Relaxed surfaces of WMgC2 (R-3m)

Miller indices refer to the conventional cell with roughly a = 3.1 Å, c = 15.9 Å. A slab's termination, or an adsorbate's site, needn't be the most stable one. Unless it was free, the lattice is the bulk crystal's, which may come from another functional.

A (10-14) slab (14 C, 7 Mg and 7 W atoms), relaxed in r2SCAN with the first 12 atoms held:
28
Lattice="3.0805 0 0 0 6.3649 0 0 0 28.1597" pbc="T T F"
C 0 0.008 11.795
W 1.54 1.491 11.868
C 0 2.974 11.94
Mg 1.54 4.673 11.868
C 1.54 1.499 14.007
W 0 2.982 14.08
Mg 0 6.164 14.08
C 1.54 4.465 14.153
C 0 2.99 16.219
Mg 1.54 1.29 16.292
W 1.54 4.473 16.292
C 0 5.956 16.365
C 0 3.433 7.316
Mg 1.54 1.729 7.366
C 0 6.33 7.518
W 1.54 4.754 7.614
W 0 0.142 9.564
C 1.54 4.848 9.57
C 1.54 1.503 9.699
Mg 0 3.196 9.686
Mg 0 2.768 18.473
C 1.54 4.461 18.46
C 1.54 1.116 18.59
W 0 5.822 18.596
W 1.54 1.21 20.546
C 0 5.999 20.642
C 0 2.531 20.843
Mg 1.54 4.235 20.794

A (01-15) slab (28 C, 14 Mg and 14 W atoms), relaxed in r2SCAN with the first 22 atoms held:
56
Lattice="6.1611 0 0 1.5403 6.9014 0 0 0 29.0224" pbc="T T F"
C 3.081 0.363 11.877
C 6.161 0.363 11.877
W 1.54 5.209 12.471
W 4.621 5.209 12.471
C 1.54 3.153 13.065
C 4.621 3.153 13.065
Mg 1.54 0.899 13.491
Mg 4.621 0.899 13.491
C 3.081 5.545 13.917
C 6.161 5.545 13.917
W 3.081 3.49 14.511
W 6.161 3.49 14.511
C 3.081 1.435 15.105
C 6.161 1.435 15.105
Mg 1.54 6.081 15.531
Mg 4.621 6.081 15.531
C 1.54 3.826 15.957
C 4.621 3.826 15.957
W 1.54 1.771 16.552
W 4.621 1.771 16.552
C 3.081 6.617 17.146
C 6.161 6.617 17.146
C 4.561 2.955 7.526
C 5.648 3.695 7.452
Mg 6.13 5.904 7.46
W 3.231 1.716 8.658
W 6.085 1.738 8.682
C 1.565 6.642 8.774
C 4.687 6.678 8.856
Mg 1.518 4.431 9.447
Mg 4.591 4.413 9.475
C 1.587 2.223 9.649
C 4.656 2.105 10.007
W 3 6.858 10.415
W 6.085 6.853 10.563
C 3.058 4.877 10.938
C 6.149 4.851 10.969
Mg 6.167 2.641 11.528
Mg 3.079 2.654 11.504
Mg 3.083 4.326 17.519
Mg 6.155 4.339 17.495
C 3.103 2.102 18.085
C 6.173 2.129 18.054
W 0.076 0.127 18.459
W 3.161 0.122 18.607
C 1.505 4.875 19.015
C 4.574 4.757 19.374
Mg 1.571 2.566 19.548
Mg 4.643 2.549 19.575
C 1.474 0.301 20.167
C 4.597 0.337 20.248
W 6.237 5.242 20.34
W 2.93 5.263 20.364
C 1.6 4.025 21.496
Mg 6.192 1.075 21.562
C 6.674 3.284 21.571

A (01-12) slab (24 C, 12 Mg and 12 W atoms), relaxed in r2SCAN with the first 20 atoms held:
48
Lattice="6.1611 0 0 3.0805 5.5697 0 0 0 29.9922" pbc="T T F"
C 3.081 1.713 12.426
C 6.161 1.713 12.426
C 4.621 4.25 12.51
C 7.701 4.25 12.51
Mg 1.54 0.623 13.732
Mg 4.621 0.623 13.732
W 3.081 3.408 13.732
W 6.161 3.408 13.732
C 1.54 2.565 14.954
C 4.621 2.565 14.954
C 3.081 5.102 15.038
C 6.161 5.102 15.038
Mg 3.081 1.475 16.26
Mg 6.161 1.475 16.26
W 4.621 4.259 16.26
W 7.701 4.259 16.26
C 3.081 3.417 17.483
C 6.161 3.417 17.483
C 1.54 0.385 17.566
C 4.621 0.385 17.566
C 1.54 2.351 7.482
C 4.621 0.753 8.306
Mg 7.704 4.301 8.55
W 2.938 1.862 8.751
W 6.305 1.862 8.753
Mg 4.624 4.489 8.857
C 1.54 0.85 9.832
C 4.622 0.886 9.835
C 3.075 3.461 9.927
C 6.173 3.465 9.929
W 4.619 2.428 11.241
Mg 3.084 5.318 11.238
Mg 6.158 5.319 11.24
W 1.539 2.605 11.327
W 6.163 5.062 18.665
Mg 1.543 2.348 18.752
Mg 4.617 2.349 18.754
W 3.083 5.239 18.751
C 4.626 4.206 20.065
C 7.689 4.202 20.063
C 3.081 1.247 20.16
C 6.16 1.212 20.157
Mg 3.077 3.178 21.136
W 1.683 0.236 21.242
W 4.477 0.235 21.239
Mg 6.158 3.366 21.442
C 6.16 1.344 21.687
C 6.161 5.316 22.51
